Relaxed structures from a DFT study of Y on Al's site at the prismatic stacking fault on (11-20) in AlN (P63mc)

They can include metastable forms and reference structures, such as a clean host or a free molecule. Learned potentials proposed many of the starting structures, and made any amorphous part.

A guest at one site (Al119N120Y), relaxed in r2SCAN:
240
Lattice="9.9579 0 0 0 10.7633 0 -2.4895 0 23.4933" pbc="T T T"
Y 0.082 0.901 0.718
N 3 0.899 0.718
Al 4.965 0.897 0.718
N 7.833 0.898 0.718
N 0.591 4.458 0.718
Al 2.497 4.486 0.718
N 5.587 4.485 0.718
Al 7.486 4.48 0.718
Al 0.015 6.262 0.718
N 3.084 6.283 0.718
Al 4.988 6.278 0.718
N 8.073 6.275 0.718
N 0.689 9.591 0.718
Al 2.546 9.791 0.718
N 5.511 9.843 0.718
Al 7.406 9.844 0.718
Al 2.547 1.83 2.342
N 5.511 1.802 2.294
Al 7.406 1.804 2.295
Al 0.014 3.637 2.337
N 3.102 3.625 2.283
Al 4.985 3.611 2.281
N 8.063 3.585 2.283
N 0.598 7.116 2.303
Al 2.497 7.161 2.287
N 5.582 7.164 2.277
Al 7.479 7.166 2.276
Al 0.013 8.895 2.294
N 3.102 8.949 2.305
Al 4.985 8.953 2.294
N 8.062 8.967 2.269
N 0.691 1.926 2.52
N 8.062 0.905 3.832
Al 2.496 4.496 3.847
N 5.583 4.486 3.84
Al 7.478 4.488 3.842
N 3.096 6.282 3.844
Al 4.992 6.278 3.838
N 8.062 6.283 3.839
N 0.59 9.868 3.826
Al 2.497 9.864 3.839
N 5.587 9.862 3.834
Al 7.485 9.867 3.83
Al 0.013 0.916 3.911
N 3.103 0.885 3.868
Al 4.985 0.888 3.856
N 0.599 4.518 3.883
Al 0.002 6.281 3.866
Al 2.496 1.795 5.409
N 5.583 1.792 5.398
Al 7.479 1.798 5.397
Al 0.013 3.587 5.411
N 3.088 3.589 5.394
Al 4.989 3.585 5.39
N 8.07 3.591 5.394
N 0.6 7.187 5.404
Al 2.501 7.182 5.393
N 5.578 7.176 5.391
Al 7.476 7.183 5.391
Al 0.01 8.975 5.396
N 3.088 8.975 5.395
Al 4.988 8.969 5.389
N 8.069 8.976 5.389
N 0.599 1.794 5.458
Al 4.989 0.888 6.946
N 8.065 0.904 6.949
Al 2.498 4.497 6.943
N 5.578 4.479 6.942
Al 7.477 4.497 6.94
Al 0.009 6.274 6.947
N 3.089 6.287 6.944
Al 4.987 6.27 6.939
N 8.068 6.289 6.941
Al 2.499 9.879 6.944
N 5.578 9.859 6.942
Al 7.475 9.877 6.939
Al 0.004 0.885 6.976
N 3.093 0.904 6.956
N 0.601 4.484 6.957
N 0.6 9.861 6.95
N 0.609 1.79 8.513
Al 2.5 1.818 8.505
N 5.587 1.788 8.494
Al 7.476 1.818 8.501
Al 0.01 3.568 8.505
N 3.098 3.597 8.493
Al 4.989 3.568 8.497
N 8.076 3.597 8.491
N 0.608 7.17 8.495
Al 2.5 7.199 8.498
N 5.587 7.168 8.489
Al 7.478 7.199 8.495
Al 0.01 8.947 8.501
Al 4.988 8.948 8.496
N 3.097 8.978 8.493
N 8.076 8.978 8.489
Al 0.015 0.894 10.025
Al 4.995 0.894 10.015
N 3.102 0.959 10.02
N 8.078 0.959 10.015
N 0.611 4.426 10.019
N 5.59 4.425 10.014
Al 2.506 4.491 10.015
Al 7.485 4.491 10.013
Al 0.017 6.277 10.017
N 3.101 6.343 10.016
Al 4.996 6.277 10.013
N 8.079 6.344 10.013
N 0.61 9.803 10.018
N 5.59 9.803 10.014
Al 2.506 9.87 10.016
Al 7.485 9.869 10.012
Al 2.507 0.892 11.818
Al 7.483 0.892 11.813
N 0.612 0.956 11.82
N 5.589 0.958 11.815
N 3.101 4.424 11.816
N 8.079 4.425 11.813
Al 0.017 4.491 11.817
Al 4.995 4.49 11.815
N 0.611 6.344 11.817
Al 2.506 6.277 11.817
N 5.59 6.343 11.814
Al 7.485 6.277 11.814
N 3.1 9.802 11.816
N 8.079 9.803 11.813
Al 0.017 9.867 11.818
Al 4.995 9.869 11.815
Al 0.009 1.817 13.332
N 3.098 1.787 13.338
Al 4.988 1.817 13.33
N 8.076 1.788 13.331
N 0.608 3.596 13.338
Al 2.499 3.567 13.332
N 5.586 3.597 13.337
Al 7.478 3.567 13.328
Al 0.009 7.198 13.334
N 3.098 7.168 13.34
Al 4.988 7.198 13.332
N 8.076 7.168 13.337
Al 2.499 8.947 13.334
Al 7.477 8.947 13.331
N 0.608 8.977 13.34
N 5.587 8.977 13.339
N 0.601 0.904 14.882
Al 2.498 0.887 14.886
N 5.578 0.904 14.882
Al 7.475 0.887 14.875
Al 0.008 4.496 14.887
N 3.089 4.479 14.885
Al 4.987 4.496 14.887
N 8.068 4.48 14.879
N 0.6 6.286 14.886
Al 2.498 6.269 14.889
N 5.578 6.286 14.885
Al 7.476 6.269 14.885
Al 0.008 9.877 14.887
N 3.089 9.86 14.886
Al 4.987 9.877 14.888
N 8.068 9.86 14.882
Al 0.01 1.798 16.429
N 3.089 1.794 16.432
Al 4.987 1.798 16.431
N 8.069 1.795 16.412
N 0.6 3.591 16.433
Al 2.499 3.586 16.436
N 5.578 3.591 16.434
Al 7.478 3.587 16.427
Al 0.01 7.179 16.436
N 3.089 7.174 16.436
Al 4.988 7.179 16.436
N 8.069 7.176 16.429
N 0.6 8.971 16.434
Al 2.499 8.967 16.437
N 5.578 8.972 16.435
Al 7.478 8.966 16.432
N 0.604 0.897 17.975
Al 2.501 0.896 17.982
N 5.575 0.896 17.98
Al 7.474 0.894 17.951
N -1.889 4.491 17.973
Al 0.01 4.487 17.984
N 3.089 4.485 17.989
Al 4.988 4.488 17.986
N 0.6 6.28 17.987
Al 2.499 6.278 17.989
N 5.578 6.281 17.989
Al 7.478 6.282 17.981
N -1.89 9.868 17.98
Al 0.011 9.869 17.984
N 3.089 9.866 17.989
Al 4.987 9.868 17.987
N -1.891 1.796 19.473
Al 0.007 1.793 19.521
N 3.093 1.795 19.533
Al 4.989 1.796 19.532
N 0.599 3.586 19.538
Al 2.499 3.587 19.54
N 5.58 3.588 19.537
Al 7.481 3.589 19.518
N -1.889 7.189 19.527
Al 0.011 7.18 19.537
N 3.089 7.179 19.54
Al 4.986 7.18 19.539
N 0.598 8.972 19.536
Al 2.499 8.971 19.541
N 5.58 8.973 19.542
Al 7.478 8.976 19.534
Al 7.481 0.917 21.019
N -1.89 4.519 21.047
N 0.613 0.884 21.062
Al 2.496 0.889 21.074
N 5.573 0.904 21.097
Al 0.007 4.495 21.083
N 3.093 4.487 21.089
Al 4.988 4.487 21.088
N 0.607 6.281 21.086
Al 2.503 6.279 21.092
N 5.573 6.282 21.091
Al 7.471 6.282 21.063
N -1.9 9.869 21.103
Al 0.007 9.863 21.091
N 3.097 9.863 21.096
Al 4.995 9.866 21.099
N -1.799 1.927 22.411
Al 0.057 1.83 22.588
N 3.022 1.803 22.636
Al 4.917 1.804 22.635
N 0.613 3.625 22.648
Al 2.496 3.611 22.649
N 5.573 3.585 22.647
Al 7.483 3.637 22.593
N -1.892 7.116 22.627
Al 0.007 7.16 22.643
N 0.612 8.949 22.625
Al 7.482 8.895 22.636
Al 2.495 8.953 22.636
N 3.092 7.164 22.653
Al 4.989 7.166 22.654
N 5.573 8.967 22.661

A guest at one site (Al119N120Y), relaxed in r2SCAN:
240
Lattice="9.9579 0 0 0 10.7633 0 -2.4895 0 23.4933" pbc="T T T"
Al 4.993 0.823 0.741
Al 0.006 0.88 0.74
N 3.084 0.894 0.716
N 0.533 4.493 0.741
Al 2.427 4.495 0.742
Al 0.007 6.302 0.728
N 3.084 6.275 0.729
N 8.081 6.316 0.729
N 5.577 9.807 0.749
N 0.603 9.855 0.724
Al 2.5 9.857 0.723
Al 7.476 9.851 0.734
N 8.081 0.877 0.752
Al 7.526 4.521 0.789
Al 4.994 6.328 0.784
N 5.67 4.617 0.966
N 0.608 1.79 2.281
Al 2.506 1.794 2.277
N 5.569 1.796 2.274
Al 7.476 1.791 2.285
Al 0.007 3.579 2.302
N 3.084 3.595 2.279
N 8.082 3.575 2.315
N 0.604 7.177 2.287
Al 2.499 7.178 2.288
N 5.579 7.21 2.33
Al 7.476 7.186 2.294
Al 0.014 8.969 2.285
N 3.084 8.973 2.286
Al 4.982 8.973 2.313
N 8.075 8.972 2.292
Al 4.992 3.608 2.357
Al 0.01 0.898 3.836
N 3.091 0.902 3.834
Al 4.989 0.903 3.843
N 8.067 0.9 3.841
N 0.604 4.485 3.844
Al 2.5 4.488 3.844
Al 0.01 6.277 3.837
N 3.091 6.28 3.839
N 8.068 6.278 3.839
N 0.6 9.869 3.837
Al 2.497 9.872 3.838
N 5.58 9.88 3.849
Al 7.48 9.871 3.84
N 5.578 4.486 3.904
Al 7.476 4.484 3.856
Al 4.992 6.279 3.858
N 0.6 1.792 5.39
Al 2.498 1.797 5.389
N 5.579 1.794 5.398
Al 7.48 1.798 5.393
Al 0.012 3.586 5.395
N 3.086 3.589 5.397
Al 4.985 3.583 5.425
N 8.073 3.59 5.404
N 0.6 7.175 5.389
Al 2.5 7.18 5.39
N 5.58 7.18 5.405
Al 7.479 7.18 5.393
Al 0.01 8.968 5.388
N 3.089 8.974 5.389
Al 4.99 8.972 5.396
N 8.069 8.973 5.392
Al 0.008 0.887 6.938
N 3.089 0.905 6.94
Al 4.987 0.886 6.942
N 8.069 0.904 6.943
N 0.6 4.48 6.944
Al 2.496 4.497 6.942
Al 7.478 4.496 6.947
Al 0.008 6.27 6.938
N 3.089 6.287 6.941
Al 4.988 6.271 6.947
N 8.069 6.287 6.943
N 0.6 9.86 6.94
Al 2.497 9.877 6.937
N 5.58 9.861 6.946
Al 7.477 9.877 6.939
N 5.58 4.481 6.964
N 0.608 1.786 8.487
Al 2.499 1.816 8.493
N 5.587 1.786 8.491
Al 7.479 1.816 8.496
Al 0.01 3.566 8.496
N 3.097 3.596 8.489
Al 4.988 3.565 8.506
N 8.078 3.595 8.493
N 0.608 7.169 8.487
Al 2.499 7.2 8.493
N 5.588 7.17 8.494
Al 7.479 7.199 8.496
Al 0.01 8.949 8.493
Al 4.989 8.948 8.497
N 3.098 8.979 8.486
N 8.077 8.979 8.489
Al 0.017 0.894 10.01
Al 4.996 0.893 10.012
N 3.101 0.96 10.01
N 8.08 0.96 10.013
N 0.611 4.424 10.011
N 5.591 4.423 10.018
Al 2.505 4.49 10.008
Al 7.486 4.489 10.014
Al 0.017 6.277 10.01
N 3.101 6.343 10.01
Al 4.996 6.276 10.013
N 8.08 6.343 10.013
N 0.611 9.804 10.011
N 5.59 9.804 10.014
Al 2.506 9.87 10.009
Al 7.486 9.87 10.012
Al 2.506 0.893 11.811
Al 7.485 0.894 11.814
N 0.611 0.96 11.811
N 5.59 0.959 11.812
N 3.101 4.423 11.805
N 8.08 4.424 11.813
Al 0.016 4.49 11.811
Al 4.996 4.489 11.813
N 0.611 6.343 11.811
Al 2.506 6.277 11.809
N 5.59 6.343 11.813
Al 7.485 6.277 11.814
N 3.101 9.804 11.809
N 8.08 9.804 11.813
Al 0.017 9.87 11.812
Al 4.996 9.87 11.813
Al 0.01 1.816 13.329
N 3.097 1.786 13.332
Al 4.989 1.816 13.328
N 8.077 1.786 13.336
N 0.607 3.596 13.332
Al 2.498 3.565 13.317
N 5.589 3.595 13.332
Al 7.479 3.566 13.328
Al 0.01 7.199 13.329
N 3.098 7.17 13.33
Al 4.989 7.2 13.329
N 8.077 7.169 13.336
Al 2.499 8.948 13.326
Al 7.479 8.948 13.33
N 0.608 8.979 13.336
N 5.588 8.979 13.336
N 0.6 0.905 14.883
Al 2.498 0.886 14.881
N 5.579 0.904 14.881
Al 7.477 0.887 14.886
Al 0.007 4.497 14.881
N 3.09 4.481 14.86
Al 4.988 4.496 14.878
N 8.069 4.48 14.879
N 0.6 6.287 14.882
Al 2.498 6.271 14.877
N 5.58 6.287 14.881
Al 7.477 6.27 14.886
Al 0.008 9.877 14.886
N 3.09 9.861 14.877
Al 4.988 9.878 14.885
N 8.068 9.86 14.884
Al 0.009 1.797 16.434
N 3.09 1.794 16.425
Al 4.99 1.798 16.431
N 8.068 1.792 16.434
N 0.597 3.589 16.426
Al 2.495 3.583 16.398
N 5.583 3.59 16.421
Al 7.48 3.586 16.429
Al 0.01 7.18 16.433
N 3.091 7.18 16.418
Al 4.989 7.18 16.432
N 8.068 7.175 16.434
N 0.6 8.974 16.434
Al 2.5 8.972 16.427
N 5.579 8.973 16.432
Al 7.478 8.968 16.436
N 3.089 4.486 17.92
N 0.601 0.902 17.989
Al 2.5 0.903 17.98
N 5.578 0.9 17.983
Al 7.478 0.898 17.987
N -1.885 4.485 17.98
Al 0.011 4.488 17.979
Al 4.986 4.484 17.968
N 0.602 6.28 17.984
Al 2.503 6.279 17.965
N 5.578 6.277 17.985
Al 7.478 6.277 17.986
N -1.89 9.869 17.987
Al 0.008 9.872 17.986
N 3.09 9.88 17.974
Al 4.991 9.871 17.984
N -1.881 1.79 19.542
Al 0.017 1.794 19.546
N 3.08 1.796 19.55
Al 4.987 1.791 19.538
N 0.594 3.595 19.544
Al 2.503 3.608 19.466
N 5.593 3.575 19.509
Al 7.475 3.579 19.521
N -1.885 7.177 19.536
Al 0.01 7.178 19.535
N 3.089 7.21 19.494
Al 4.986 7.186 19.53
N 0.594 8.973 19.537
Al 2.492 8.973 19.51
N 5.586 8.972 19.532
Al 7.482 8.969 19.539
N 3.181 4.617 20.858
Al 5.036 4.521 21.034
Al 2.504 6.328 21.04
Al 2.503 0.823 21.083
N 0.594 0.894 21.108
N 5.591 0.877 21.072
Al 7.475 0.88 21.083
N -1.957 4.493 21.083
Al -0.062 4.495 21.081
N 0.595 6.275 21.094
N 5.592 6.316 21.095
Al 7.475 6.302 21.096
N 3.088 9.807 21.074
N -1.886 9.855 21.1
Al 0.011 9.857 21.101
Al 4.987 9.851 21.09
N 3.179 1.518 22.658
Al 5.036 1.719 22.658
N -1.957 1.771 22.658
Al -0.062 1.771 22.658
N 0.365 3.589 22.658
Y 2.572 3.592 22.658
N 5.49 3.589 22.658
Al 7.455 3.588 22.658
N 3.081 7.149 22.658
N -1.881 7.176 22.658
Al 0.018 7.171 22.658
Al 4.987 7.177 22.658
N 0.605 8.966 22.658
Al 2.505 8.953 22.658
N 5.574 8.974 22.658
Al 7.478 8.969 22.658
